Relaxed structures from a DFT study of Ag on W's site in free-standing monolayer 2H-WS2

They can include metastable forms and reference structures, such as a clean host or a free molecule. Learned potentials proposed many of the starting structures, and made any amorphous part.

A slab (AgS72W35, charge +1), relaxed in HSE06:
108
Lattice="18.9535 0 0 -9.4768 16.4142 0 0 0 19" pbc="T T F"
S 3.117 1.799 7.933
S 6.311 1.828 7.889
S 9.477 1.829 7.882
S 12.643 1.828 7.889
S 15.836 1.8 7.934
S 0 2.01 7.889
S -1.593 4.622 7.899
S 1.593 4.622 7.899
S 4.739 4.551 7.889
S 7.898 4.559 7.882
S 11.056 4.559 7.882
S 14.215 4.551 7.889
S -3.164 7.309 7.882
S 0 7.321 7.88
S 3.164 7.309 7.882
S 6.323 7.292 7.882
S 9.477 7.294 7.882
S 12.631 7.292 7.882
S -4.729 10.019 7.882
S -1.576 10.033 7.878
S 1.576 10.033 7.878
S 4.729 10.019 7.881
S 7.905 10.035 7.888
S 11.05 10.034 7.889
S -6.27 12.722 7.898
S 6.271 12.723 7.898
S -3.136 12.753 7.881
S 0 12.763 7.878
S 3.137 12.754 7.88
S 9.477 12.814 7.932
S -7.733 15.407 7.885
S 7.737 15.409 7.888
S -4.676 15.482 7.898
S -1.565 15.5 7.882
S 1.565 15.5 7.881
S 4.678 15.483 7.898
W 9.477 0.003 9.442
W 12.601 0.002 9.45
W 7.898 2.738 9.443
W 11.056 2.738 9.443
W 6.32 5.47 9.443
W 9.477 5.471 9.441
W 12.634 5.47 9.443
W -1.58 8.22 9.443
W 1.581 8.221 9.443
W 4.742 8.205 9.442
W 7.899 8.206 9.443
W 11.055 8.205 9.443
W 14.212 8.205 9.442
W -3.147 10.935 9.444
W 0 10.943 9.441
W 3.148 10.935 9.443
W 6.302 10.912 9.449
W -1.567 13.672 9.443
W 1.568 13.672 9.443
W 6.353 0.002 9.45
W 4.731 2.731 9.454
W 14.222 2.731 9.454
W -1.553 2.828 9.471
W 1.553 2.828 9.47
W 0 5.524 9.454
W 3.178 5.5 9.45
W 15.776 5.5 9.45
W 12.652 10.911 9.45
W 9.477 10.951 9.454
W -7.804 13.655 9.468
W -4.692 13.652 9.454
W 4.693 13.652 9.453
W 7.805 13.655 9.469
W -6.251 16.344 9.469
W 6.252 16.345 9.471
Ag 0.001 0.001 9.829
S 3.138 1.811 11.001
S 6.322 1.83 11.008
S 9.477 1.829 11.002
S 12.631 1.829 11.008
S 15.815 1.812 11.002
S -1.602 4.649 11.019
S 1.602 4.648 11.019
S 4.746 4.56 11.008
S 7.9 4.561 11.001
S 11.053 4.561 11.001
S 14.208 4.56 11.008
S -3.166 7.317 11.007
S 0 7.333 11.013
S 3.166 7.317 11.007
S 6.323 7.292 11.002
S 9.477 7.292 11.001
S 12.631 7.292 11.002
S -4.723 10.013 11.008
S -1.574 10.034 11.006
S 1.575 10.034 11.005
S 4.723 10.014 11.007
S 7.9 10.024 11.008
S 11.053 10.024 11.008
S -6.252 12.702 11.018
S -3.126 12.748 11.013
S 3.127 12.748 11.012
S 6.252 12.703 11.018
S 0.001 12.76 11.005
S 9.477 12.79 11
S -4.65 15.477 11.019
S -1.557 15.497 11.007
S 1.557 15.497 11.007
S 4.65 15.477 11.018
S 0 2.101 11.122
S -7.659 15.364 11.119
S 7.659 15.364 11.121

A slab (AgS72W35, charge +1, net moment 2 μB), relaxed in HSE06:
108
Lattice="18.9535 0 0 -9.4768 16.4142 0 0 0 19" pbc="T T F"
S 6.32 1.83 7.939
S 9.473 1.831 7.938
S 12.62 1.831 7.936
S 15.779 1.829 7.949
S -0.014 1.978 7.916
S -1.595 4.612 7.93
S 1.587 4.618 7.93
S 4.741 4.557 7.939
S 7.896 4.564 7.939
S 11.048 4.567 7.938
S 14.201 4.569 7.938
S -3.164 7.305 7.935
S -0.001 7.315 7.935
S 3.163 7.305 7.938
S 6.32 7.297 7.938
S 9.474 7.3 7.939
S 12.628 7.299 7.937
S -4.724 10.015 7.936
S -1.572 10.027 7.935
S 1.578 10.03 7.935
S 4.728 10.022 7.936
S 7.899 10.037 7.936
S 11.05 10.035 7.939
S -6.249 12.715 7.932
S -3.123 12.747 7.933
S 6.271 12.731 7.935
S 0.006 12.759 7.935
S 3.139 12.756 7.933
S -7.682 15.381 7.882
S 7.763 15.44 7.916
S -4.651 15.474 7.93
S -1.556 15.498 7.936
S 1.566 15.5 7.934
S 4.679 15.492 7.934
S 3.138 1.806 7.966
S 9.484 12.808 7.963
W 6.356 0.001 9.499
W 9.48 0.004 9.498
W 12.603 0.003 9.497
Ag 0.263 0.073 9.504
W 4.737 2.734 9.499
W 7.897 2.74 9.499
W 11.047 2.744 9.498
W 14.196 2.744 9.497
W -1.622 2.811 9.498
W 1.552 2.826 9.499
W -0.001 5.504 9.499
W 3.17 5.487 9.499
W 6.318 5.475 9.498
W 9.473 5.478 9.498
W 12.626 5.479 9.498
W 15.779 5.492 9.498
W -1.581 8.213 9.498
W 1.58 8.215 9.498
W 4.74 8.207 9.498
W 7.897 8.213 9.498
W 11.053 8.212 9.498
W 14.212 8.203 9.498
W -6.3 10.916 9.498
W -3.144 10.931 9.498
W 0.003 10.939 9.498
W 3.15 10.938 9.497
W 6.306 10.924 9.497
W 9.473 10.956 9.497
W -7.797 13.63 9.498
W -4.684 13.652 9.499
W -1.561 13.671 9.498
W 1.572 13.675 9.498
W 4.703 13.663 9.496
W 7.808 13.688 9.495
W -6.218 16.342 9.5
W 6.248 16.397 9.495
S 3.138 1.806 11.033
S 15.778 1.828 11.045
S 9.482 12.808 11.03
S 6.32 1.83 11.059
S 9.474 1.831 11.059
S 12.62 1.83 11.058
S -0.015 1.98 11.083
S -1.595 4.612 11.066
S 1.587 4.619 11.067
S 4.742 4.558 11.058
S 7.896 4.565 11.058
S 11.048 4.567 11.058
S 14.201 4.568 11.057
S -3.164 7.305 11.061
S -0.001 7.315 11.062
S 3.163 7.306 11.059
S 6.321 7.298 11.058
S 9.474 7.3 11.057
S 12.628 7.299 11.059
S -4.724 10.015 11.06
S -1.572 10.027 11.061
S 1.578 10.031 11.061
S 4.729 10.023 11.058
S 7.899 10.037 11.058
S 11.049 10.035 11.056
S -6.25 12.714 11.064
S -3.123 12.746 11.064
S 6.272 12.733 11.057
S 0.007 12.76 11.061
S 3.14 12.757 11.062
S -7.68 15.379 11.118
S 7.764 15.44 11.074
S -4.65 15.473 11.068
S -1.555 15.498 11.061
S 1.567 15.5 11.061
S 4.681 15.492 11.058

A slab (AgS72W35, charge +1), relaxed in HSE06:
108
Lattice="18.9535 0 0 -9.4768 16.4142 0 0 0 19" pbc="T T F"
S 6.319 1.83 7.939
S 9.48 1.83 7.937
S 12.641 1.83 7.937
S 0.004 2.051 7.882
S -1.593 4.636 7.938
S 1.601 4.636 7.939
S 4.745 4.556 7.939
S 7.902 4.561 7.938
S 11.058 4.561 7.938
S 14.215 4.556 7.938
S -3.162 7.313 7.935
S 0.003 7.327 7.932
S 3.168 7.313 7.935
S 6.326 7.293 7.937
S 9.48 7.294 7.938
S 12.634 7.293 7.937
S -4.723 10.018 7.935
S -1.572 10.034 7.934
S 1.578 10.034 7.934
S 4.729 10.017 7.934
S 7.906 10.031 7.938
S 11.055 10.031 7.938
S -6.257 12.714 7.938
S 6.264 12.714 7.937
S -3.128 12.752 7.931
S 0.003 12.762 7.933
S 3.135 12.751 7.931
S -7.696 15.389 7.88
S 7.704 15.389 7.879
S -4.661 15.481 7.938
S -1.558 15.5 7.935
S 1.564 15.5 7.934
S 4.667 15.481 7.937
S 3.129 1.806 7.966
S 15.831 1.806 7.965
S 9.48 12.805 7.964
Ag 0.005 0.001 9.511
W 6.356 0.003 9.498
W 9.48 0.005 9.497
W 12.605 0.003 9.497
W 4.734 2.732 9.499
W 7.901 2.739 9.498
W 11.06 2.739 9.497
W 14.227 2.732 9.497
W -1.548 2.829 9.499
W 1.554 2.829 9.5
W -3.174 5.501 9.498
W 0.003 5.525 9.499
W 3.181 5.501 9.498
W 6.323 5.471 9.498
W 9.48 5.472 9.497
W 12.637 5.471 9.497
W -4.738 8.206 9.497
W -1.577 8.222 9.498
W 1.584 8.222 9.498
W 4.745 8.206 9.497
W 7.902 8.207 9.497
W 11.058 8.207 9.497
W -6.299 10.913 9.498
W -3.144 10.936 9.498
W 0.003 10.944 9.497
W 3.151 10.936 9.497
W 6.306 10.913 9.497
W 9.48 10.953 9.497
W -7.8 13.658 9.497
W -4.689 13.653 9.498
W -1.564 13.673 9.497
W 1.57 13.674 9.497
W 4.696 13.653 9.497
W 7.806 13.658 9.497
W -6.249 16.344 9.499
W 6.255 16.344 9.497
S 3.131 1.806 11.033
S 15.83 1.805 11.031
S 9.48 12.805 11.03
S 6.32 1.83 11.058
S 9.48 1.83 11.057
S 12.641 1.83 11.056
S 0.003 2.057 11.121
S -1.594 4.637 11.058
S 1.601 4.637 11.059
S 4.745 4.557 11.058
S 7.902 4.561 11.057
S 11.058 4.561 11.056
S 14.215 4.556 11.057
S -3.162 7.314 11.06
S 0.003 7.328 11.064
S 3.169 7.314 11.061
S 6.326 7.294 11.058
S 9.48 7.294 11.057
S 12.634 7.293 11.057
S -4.723 10.017 11.06
S -1.572 10.034 11.061
S 1.579 10.035 11.061
S 4.73 10.018 11.06
S 7.906 10.031 11.057
S 11.054 10.031 11.057
S -6.257 12.714 11.058
S 6.264 12.714 11.057
S -3.128 12.751 11.064
S 0.004 12.762 11.061
S 3.135 12.752 11.063
S -7.694 15.388 11.119
S 7.702 15.388 11.117
S -4.659 15.48 11.058
S -1.557 15.499 11.06
S 1.565 15.5 11.059
S 4.666 15.48 11.057

A slab (AgS72W35, net moment 1 μB), relaxed in HSE06:
108
Lattice="18.9535 0 0 -9.4768 16.4142 0 0 0 19" pbc="T T F"
S 7.571 15.315 7.841
S 6.332 1.833 8.037
S 9.48 1.83 8.034
S 12.635 1.828 8.022
S 15.831 1.807 8.03
S 0.022 2.026 7.967
S -1.586 4.628 8.022
S 1.604 4.62 8.031
S 4.753 4.567 8.037
S 7.906 4.564 8.035
S 11.059 4.562 8.03
S 14.218 4.557 8.023
S -3.161 7.311 8.025
S 0.002 7.318 8.026
S 3.163 7.306 8.03
S 6.324 7.294 8.032
S 9.48 7.296 8.029
S 12.636 7.294 8.027
S -4.725 10.02 8.024
S -1.578 10.031 8.027
S 1.566 10.025 8.027
S 4.713 10.004 8.023
S 7.901 10.028 8.019
S 11.055 10.033 8.02
S -6.261 12.726 8.018
S 3.109 12.738 8.014
S 6.229 12.683 8.004
S -3.137 12.756 8.025
S -0.011 12.758 8.027
S 9.48 12.807 8.027
S -7.709 15.42 7.962
S -4.673 15.494 8.029
S -1.567 15.5 8.03
S 1.545 15.494 8.024
S 4.621 15.468 8.006
S 3.171 1.831 8.052
Ag 9.323 16.321 9.276
W 7.783 13.654 9.535
W 6.24 16.328 9.536
W 6.352 0.002 9.593
W 9.473 0.002 9.592
W 4.754 2.745 9.598
W 7.908 2.742 9.595
W 11.063 2.738 9.588
W 14.231 2.726 9.574
W -1.524 2.81 9.575
W 1.604 2.81 9.597
W -3.169 5.493 9.583
W 0.004 5.511 9.589
W 3.178 5.499 9.594
W 6.329 5.477 9.595
W 9.484 5.476 9.591
W 12.641 5.47 9.586
W -4.738 8.207 9.586
W -1.58 8.217 9.589
W 1.579 8.214 9.592
W 4.738 8.202 9.591
W 7.903 8.212 9.586
W 11.058 8.212 9.584
W -6.304 10.923 9.579
W -3.151 10.937 9.588
W -0.006 10.939 9.591
W 3.139 10.929 9.587
W 6.293 10.904 9.577
W 9.476 10.961 9.57
W 4.674 13.641 9.569
W -7.804 13.69 9.571
W -4.702 13.662 9.586
W -1.573 13.674 9.591
W 1.558 13.668 9.588
W -6.241 16.398 9.595
W 3.113 16.412 9.579
S 3.164 1.825 11.142
S 12.65 1.825 11.139
S 15.842 1.779 11.087
S 14.222 4.546 11.139
S -1.589 4.61 11.142
S 11.064 4.562 11.147
S -3.163 7.305 11.148
S 9.483 7.302 11.145
S 12.635 7.295 11.144
S -4.733 10.023 11.146
S 4.723 10.017 11.148
S 7.907 10.043 11.136
S 11.047 10.045 11.136
S -6.279 12.733 11.138
S 3.127 12.747 11.149
S 6.26 12.718 11.118
S 9.463 12.831 11.083
S 7.69 15.381 11.144
S 1.559 15.495 11.15
S 4.667 15.476 11.12
S 6.333 1.83 11.156
S 9.487 1.83 11.152
S 0.011 1.982 11.159
S 1.598 4.618 11.154
S 4.752 4.569 11.156
S 7.909 4.567 11.153
S -0.002 7.316 11.155
S 3.163 7.309 11.156
S 6.329 7.302 11.15
S -1.581 10.03 11.153
S 1.57 10.029 11.154
S -3.142 12.755 11.153
S -0.007 12.759 11.154
S -7.753 15.432 11.157
S -4.678 15.488 11.152
S -1.566 15.498 11.156

A slab (AgS72W35, net moment 3 μB), relaxed in HSE06:
108
Lattice="18.9535 0 0 -9.4768 16.4142 0 0 0 19" pbc="T T F"
S 6.33 1.829 7.941
S 9.487 1.825 7.941
S 12.65 1.82 7.941
S 0.018 2.046 7.886
S 14.223 4.547 7.942
S -1.583 4.632 7.938
S 1.602 4.639 7.93
S 4.752 4.569 7.94
S 7.908 4.559 7.941
S 11.066 4.555 7.942
S -3.163 7.312 7.939
S 0 7.33 7.935
S 3.165 7.316 7.937
S 6.325 7.293 7.94
S 9.483 7.289 7.941
S 12.638 7.288 7.94
S -4.735 10.025 7.939
S -1.583 10.038 7.937
S 1.57 10.036 7.937
S 4.722 10.016 7.937
S 7.896 10.019 7.94
S 11.055 10.022 7.941
S -6.286 12.739 7.935
S 3.129 12.749 7.935
S 6.26 12.708 7.935
S -3.148 12.76 7.937
S -0.008 12.764 7.937
S -7.775 15.427 7.902
S 7.741 15.388 7.917
S -4.697 15.49 7.934
S -1.572 15.501 7.938
S 1.562 15.495 7.939
S 4.673 15.471 7.94
S 3.166 1.832 7.958
S 15.847 1.792 7.973
S 9.471 12.769 7.96
W 6.337 0.001 9.499
W 9.475 0 9.5
Ag 0.15 0.157 9.499
W 4.753 2.745 9.499
W 7.909 2.737 9.499
W 11.068 2.732 9.5
W 14.236 2.721 9.5
W -1.54 2.831 9.501
W 1.612 2.845 9.5
W -3.167 5.495 9.5
W 0.008 5.526 9.5
W 3.178 5.506 9.5
W 6.329 5.474 9.499
W 9.486 5.468 9.499
W 12.645 5.465 9.5
W -1.582 8.224 9.5
W 1.58 8.223 9.5
W 4.74 8.206 9.5
W 7.902 8.201 9.5
W 11.061 8.199 9.5
W 14.212 8.208 9.5
W -6.31 10.928 9.5
W -3.157 10.941 9.5
W -0.007 10.945 9.5
W 3.144 10.934 9.5
W 6.295 10.907 9.5
W 9.473 10.932 9.5
W -7.848 13.632 9.5
W 4.693 13.645 9.501
W 7.817 13.616 9.501
W -4.716 13.667 9.5
W -1.577 13.677 9.5
W 1.563 13.67 9.5
W 6.27 16.318 9.502
W -6.251 16.395 9.5
W 3.13 16.408 9.5
S 3.166 1.832 11.041
S 15.847 1.793 11.029
S 9.472 12.768 11.041
S 6.33 1.829 11.058
S 9.486 1.825 11.058
S 12.649 1.821 11.059
S 0.018 2.045 11.114
S 14.223 4.547 11.058
S -1.583 4.633 11.063
S 1.602 4.639 11.07
S 4.752 4.569 11.059
S 7.908 4.559 11.058
S 11.065 4.555 11.058
S -3.163 7.312 11.061
S 0 7.331 11.065
S 3.165 7.316 11.063
S 6.325 7.293 11.059
S 9.483 7.289 11.058
S 12.638 7.288 11.059
S -4.735 10.025 11.06
S -1.583 10.038 11.062
S 1.57 10.036 11.063
S 4.722 10.015 11.063
S 7.896 10.019 11.06
S 11.055 10.022 11.058
S -6.286 12.739 11.065
S 3.128 12.748 11.065
S 6.259 12.707 11.067
S -3.148 12.76 11.062
S -0.008 12.764 11.062
S -7.775 15.427 11.098
S 7.74 15.387 11.088
S -4.697 15.49 11.065
S -1.572 15.501 11.061
S 1.561 15.495 11.061
S 4.672 15.471 11.062

A slab (AgS72W35, net moment 1 μB), relaxed in HSE06:
108
Lattice="18.9535 0 0 -9.4768 16.4142 0 0 0 19" pbc="T T F"
S 0.002 2.131 7.844
S 6.312 1.824 7.936
S 9.482 1.824 7.939
S 12.65 1.823 7.943
S 14.221 4.549 7.943
S 4.739 4.551 7.937
S 7.9 4.552 7.937
S 11.062 4.551 7.94
S -1.597 4.654 7.944
S 1.602 4.656 7.941
S -3.162 7.32 7.936
S 0.003 7.341 7.932
S 3.168 7.322 7.934
S 6.321 7.285 7.935
S 9.48 7.281 7.935
S 12.638 7.283 7.937
S -4.724 10.018 7.93
S -1.572 10.04 7.934
S 1.58 10.041 7.935
S 4.731 10.02 7.932
S 7.898 10.013 7.932
S 11.06 10.012 7.931
S -6.273 12.717 7.927
S 6.279 12.718 7.933
S -3.135 12.754 7.929
S 0.005 12.766 7.934
S 3.143 12.755 7.933
S 9.478 12.757 7.945
S -7.745 15.397 7.889
S 7.753 15.4 7.898
S -4.678 15.48 7.931
S -1.562 15.498 7.934
S 1.571 15.498 7.938
S 4.685 15.48 7.94
S 3.112 1.804 7.966
S 15.847 1.802 7.974
W 9.48 -0.001 9.498
Ag 0.004 0.173 9.499
W 4.725 2.725 9.494
W 7.897 2.731 9.496
W 11.063 2.731 9.5
W 14.235 2.725 9.503
W -1.539 2.845 9.502
W 1.545 2.845 9.497
W -3.177 5.511 9.501
W 0.003 5.545 9.501
W 3.183 5.511 9.497
W 6.319 5.463 9.495
W 9.48 5.462 9.496
W 12.64 5.463 9.499
W -4.739 8.209 9.496
W -1.578 8.23 9.499
W 1.584 8.231 9.499
W 4.745 8.209 9.496
W 7.901 8.194 9.493
W 11.059 8.194 9.493
W -6.3 10.912 9.49
W -3.149 10.939 9.494
W 0.003 10.949 9.497
W 3.155 10.939 9.497
W 6.306 10.911 9.493
W 9.48 10.924 9.489
W -7.842 13.62 9.487
W 7.848 13.621 9.493
W -4.703 13.654 9.49
W -1.568 13.673 9.495
W 1.574 13.673 9.498
W 4.709 13.654 9.498
W -6.28 16.325 9.49
W 6.286 16.326 9.5
W -3.132 16.411 9.493
W 3.138 16.411 9.501
S 3.113 1.799 11.021
S 15.847 1.801 11.03
S 11.059 10.015 11.05
S 9.482 12.756 11.034
S 6.31 1.822 11.052
S 9.478 1.824 11.056
S 12.648 1.823 11.059
S 4.741 4.55 11.054
S 7.899 4.553 11.054
S 11.059 4.554 11.056
S 14.218 4.552 11.059
S -1.597 4.656 11.059
S 1.604 4.654 11.056
S -3.164 7.324 11.062
S 0.003 7.343 11.067
S 3.17 7.322 11.06
S 6.324 7.286 11.053
S 9.48 7.284 11.052
S 12.636 7.288 11.055
S -4.728 10.022 11.056
S -1.575 10.043 11.06
S 1.58 10.043 11.061
S 4.734 10.02 11.058
S 7.901 10.014 11.051
S -6.276 12.718 11.05
S 6.282 12.716 11.056
S -3.139 12.755 11.057
S 0.002 12.766 11.06
S 3.143 12.754 11.062
S -7.747 15.396 11.088
S 7.754 15.395 11.097
S -4.681 15.478 11.051
S -1.566 15.498 11.056
S 1.569 15.497 11.06
S 4.686 15.477 11.059
S 0.004 2.131 11.156

A slab (AgS72W35, charge -1), relaxed in r2SCAN+rVV10:
108
Lattice="19.0199 0 0 -9.5099 16.4717 0 0 0 19" pbc="T T F"
S 7.563 15.347 7.805
S 9.512 1.833 8.043
S 12.682 1.832 8.027
S 15.895 1.807 8.04
S 0.03 1.97 8.009
S -1.585 4.631 8.03
S 1.609 4.61 8.049
S 7.933 4.579 8.046
S 11.099 4.577 8.038
S 14.272 4.569 8.031
S -3.17 7.332 8.034
S 0.002 7.334 8.038
S 3.17 7.323 8.04
S 6.345 7.32 8.043
S 9.514 7.322 8.038
S 12.681 7.32 8.036
S 4.725 10.035 8.031
S -4.744 10.059 8.034
S -1.587 10.064 8.036
S 1.567 10.055 8.036
S 7.929 10.066 8.028
S 11.094 10.074 8.031
S 6.248 12.724 8.013
S -6.291 12.782 8.03
S -3.156 12.805 8.038
S -0.018 12.8 8.037
S 3.114 12.778 8.019
S 9.513 12.861 8.04
S -7.787 15.511 8.009
S 1.544 15.545 8.031
S 4.634 15.519 8.013
S -4.712 15.559 8.049
S -1.582 15.553 8.04
S 3.199 1.846 8.064
S 6.356 1.838 8.052
S 4.77 4.583 8.052
Ag 9.253 16.321 9.336
W 7.809 13.708 9.543
W 6.266 16.379 9.542
W 3.236 0.02 9.625
W 6.368 -0.001 9.612
W 11.104 2.745 9.599
W 14.285 2.73 9.583
W -1.517 2.81 9.593
W 1.636 2.79 9.625
W 4.777 2.757 9.62
W 7.939 2.751 9.611
W -3.175 5.508 9.595
W 0.004 5.52 9.606
W 3.184 5.514 9.612
W 6.353 5.498 9.611
W 9.519 5.495 9.604
W 12.688 5.487 9.597
W -4.754 8.236 9.599
W -1.585 8.242 9.602
W 1.583 8.238 9.606
W 4.75 8.228 9.605
W 7.93 8.243 9.599
W 11.097 8.243 9.597
W 6.311 10.938 9.589
W -6.327 10.967 9.595
W -3.164 10.976 9.602
W -0.01 10.974 9.604
W 3.145 10.964 9.599
W 9.507 11.005 9.583
W -4.727 13.714 9.606
W -1.583 13.721 9.606
W 1.559 13.712 9.599
W 4.683 13.684 9.577
W -7.834 13.751 9.594
W -0.008 16.47 9.605
W 3.118 16.467 9.589
S 15.901 1.775 11.099
S 6.278 12.76 11.129
S 9.489 12.881 11.099
S 4.681 15.527 11.129
S 3.197 1.845 11.185
S 6.363 1.835 11.179
S 9.524 1.833 11.168
S 12.698 1.828 11.153
S 0.015 1.948 11.167
S -1.593 4.618 11.164
S 1.603 4.62 11.177
S 4.772 4.591 11.179
S 7.94 4.583 11.172
S 11.107 4.576 11.162
S 14.275 4.556 11.152
S -3.174 7.327 11.163
S -0.002 7.335 11.172
S 3.171 7.331 11.177
S 6.35 7.33 11.168
S 9.517 7.329 11.162
S 12.68 7.32 11.159
S -4.751 10.058 11.164
S -1.589 10.063 11.171
S 1.572 10.061 11.17
S 4.735 10.05 11.165
S 7.933 10.081 11.153
S 11.085 10.083 11.153
S -6.306 12.781 11.165
S -3.158 12.8 11.172
S -0.01 12.801 11.17
S 3.133 12.789 11.165
S 7.678 15.413 11.195
S -7.814 15.51 11.167
S -4.706 15.549 11.178
S 1.562 15.546 11.165
S -1.575 15.55 11.177

A slab (AgS72W35, charge -1, net moment 2 μB), relaxed in r2SCAN+rVV10:
108
Lattice="19.0199 0 0 -9.5099 16.4717 0 0 0 19" pbc="T T F"
S 0.024 2.095 7.875
S 7.707 15.403 7.872
S -7.756 15.46 7.901
S 3.156 1.823 7.992
S 6.343 1.835 7.976
S 9.513 1.833 7.976
S 12.687 1.83 7.971
S 15.892 1.807 7.988
S 4.761 4.58 7.976
S 7.929 4.576 7.979
S 11.098 4.574 7.977
S 14.268 4.57 7.971
S -1.598 4.655 7.967
S 1.61 4.668 7.963
S -3.175 7.343 7.971
S 3.175 7.346 7.973
S 6.343 7.319 7.979
S 9.512 7.317 7.978
S 12.679 7.317 7.976
S -0.001 7.36 7.968
S 4.736 10.05 7.973
S -4.746 10.058 7.972
S -1.585 10.074 7.972
S 1.575 10.072 7.973
S 7.924 10.058 7.975
S 11.092 10.061 7.975
S 6.272 12.744 7.962
S -6.3 12.772 7.973
S -3.152 12.801 7.97
S -0.007 12.808 7.972
S 3.136 12.793 7.968
S 9.509 12.827 7.99
S -4.701 15.542 7.973
S 1.563 15.55 7.971
S 4.68 15.528 7.967
S -1.574 15.554 7.973
Ag 18.935 0.051 9.323
W 6.366 0 9.537
W 9.508 0 9.539
W 4.753 2.747 9.537
W 7.929 2.746 9.54
W 11.102 2.743 9.537
W 14.284 2.734 9.529
W -1.537 2.827 9.521
W 1.586 2.851 9.526
W -3.183 5.522 9.533
W 0.004 5.549 9.533
W 3.187 5.53 9.538
W 6.343 5.491 9.541
W 9.514 5.489 9.54
W 12.685 5.486 9.537
W -4.756 8.238 9.539
W 4.754 8.237 9.542
W 7.927 8.233 9.541
W 11.096 8.233 9.539
W -1.587 8.254 9.539
W 1.584 8.254 9.54
W 6.314 10.947 9.538
W -6.327 10.959 9.537
W -3.164 10.979 9.539
W -0.005 10.985 9.541
W 3.154 10.974 9.54
W 9.508 10.982 9.536
W -7.863 13.708 9.534
W -4.723 13.708 9.537
W -1.58 13.723 9.539
W 1.568 13.719 9.539
W 4.707 13.694 9.533
W 7.835 13.673 9.523
W -6.292 16.427 9.536
W 6.293 16.39 9.52
W 3.137 16.467 9.533
S 3.144 1.822 11.071
S 6.339 1.834 11.101
S 9.515 1.833 11.101
S 12.695 1.83 11.095
S 15.903 1.8 11.054
S 0.018 2.037 11.125
S -1.595 4.638 11.091
S 4.758 4.576 11.102
S 7.929 4.575 11.103
S 11.101 4.572 11.1
S 14.273 4.563 11.095
S 1.602 4.653 11.102
S -3.174 7.337 11.103
S 3.172 7.342 11.108
S 6.344 7.319 11.104
S 9.513 7.318 11.102
S 12.68 7.315 11.101
S -0.002 7.354 11.107
S -4.748 10.059 11.105
S -1.586 10.073 11.107
S 1.575 10.072 11.108
S 4.738 10.054 11.108
S 7.926 10.063 11.101
S 11.091 10.065 11.1
S -6.305 12.777 11.098
S -3.155 12.803 11.107
S -0.006 12.809 11.107
S 3.141 12.797 11.107
S 6.282 12.758 11.101
S 9.504 12.838 11.07
S 7.757 15.44 11.121
S -7.786 15.477 11.128
S -4.707 15.544 11.098
S 4.696 15.534 11.09
S -1.575 15.555 11.105
S 1.569 15.552 11.103

A slab (AgS72W35, charge -1, net moment 4 μB), relaxed in r2SCAN+rVV10:
108
Lattice="19.0199 0 0 -9.5099 16.4717 0 0 0 19" pbc="T T F"
S 6.344 1.831 7.939
S 9.512 1.831 7.938
S 12.679 1.83 7.939
S -0.014 2.004 7.889
S -1.594 4.639 7.925
S 1.593 4.632 7.929
S 4.758 4.578 7.939
S 7.927 4.576 7.939
S 11.095 4.575 7.939
S 14.264 4.576 7.939
S -3.172 7.335 7.935
S 0.001 7.347 7.934
S 3.173 7.334 7.936
S 6.342 7.321 7.938
S 9.511 7.32 7.939
S 12.679 7.32 7.938
S -4.743 10.056 7.935
S -1.58 10.068 7.934
S 1.581 10.069 7.934
S 4.744 10.057 7.935
S 7.925 10.065 7.939
S 11.095 10.064 7.939
S -6.289 12.771 7.926
S -3.146 12.798 7.934
S 0.001 12.806 7.934
S 3.15 12.799 7.934
S 6.298 12.776 7.935
S -7.782 15.457 7.889
S -4.702 15.535 7.929
S 4.704 15.537 7.935
S 7.799 15.484 7.91
S -1.572 15.551 7.936
S 1.572 15.551 7.935
S 3.162 1.825 7.957
S 15.864 1.816 7.96
S 9.505 12.83 7.96
W 9.51 -0.001 9.501
Ag 0.235 0.136 9.499
W 4.757 2.746 9.501
W 7.928 2.745 9.501
W 11.095 2.745 9.501
W 14.266 2.744 9.501
W -1.602 2.841 9.501
W 1.594 2.832 9.5
W -3.177 5.515 9.501
W 0 5.531 9.501
W 3.177 5.514 9.501
W 6.342 5.492 9.501
W 9.511 5.491 9.501
W 12.68 5.491 9.501
W -4.754 8.236 9.501
W -1.585 8.248 9.501
W 1.586 8.248 9.501
W 4.754 8.236 9.501
W 7.925 8.235 9.501
W 11.096 8.235 9.501
W -6.322 10.962 9.501
W -3.159 10.974 9.501
W 0 10.981 9.501
W 3.16 10.975 9.501
W 6.322 10.961 9.501
W 9.509 10.982 9.501
W -7.85 13.663 9.501
W -4.72 13.705 9.501
W -1.573 13.72 9.501
W 1.575 13.72 9.501
W 4.722 13.707 9.501
W 7.858 13.697 9.502
W -6.26 16.435 9.5
W 6.282 16.427 9.502
W -3.146 16.465 9.501
W 3.144 16.465 9.501
S 3.162 1.825 11.044
S 15.864 1.817 11.043
S 9.506 12.83 11.043
S 6.344 1.831 11.063
S 9.511 1.831 11.064
S 12.679 1.83 11.063
S -0.014 2.002 11.111
S -1.594 4.639 11.076
S 1.593 4.631 11.073
S 4.758 4.577 11.063
S 7.927 4.576 11.063
S 11.095 4.575 11.063
S 14.264 4.576 11.063
S -3.172 7.335 11.066
S 0.001 7.347 11.068
S 3.173 7.334 11.066
S 6.342 7.321 11.064
S 9.511 7.32 11.063
S 12.679 7.32 11.064
S -4.743 10.056 11.067
S -1.58 10.068 11.068
S 1.581 10.069 11.068
S 4.744 10.057 11.067
S 7.925 10.065 11.063
S 11.095 10.064 11.063
S -6.289 12.771 11.076
S -3.147 12.798 11.068
S 0.001 12.806 11.068
S 3.15 12.799 11.069
S 6.298 12.776 11.068
S -7.783 15.458 11.111
S -4.702 15.535 11.073
S 4.704 15.537 11.068
S 7.798 15.483 11.095
S -1.572 15.552 11.066
S 1.572 15.551 11.067
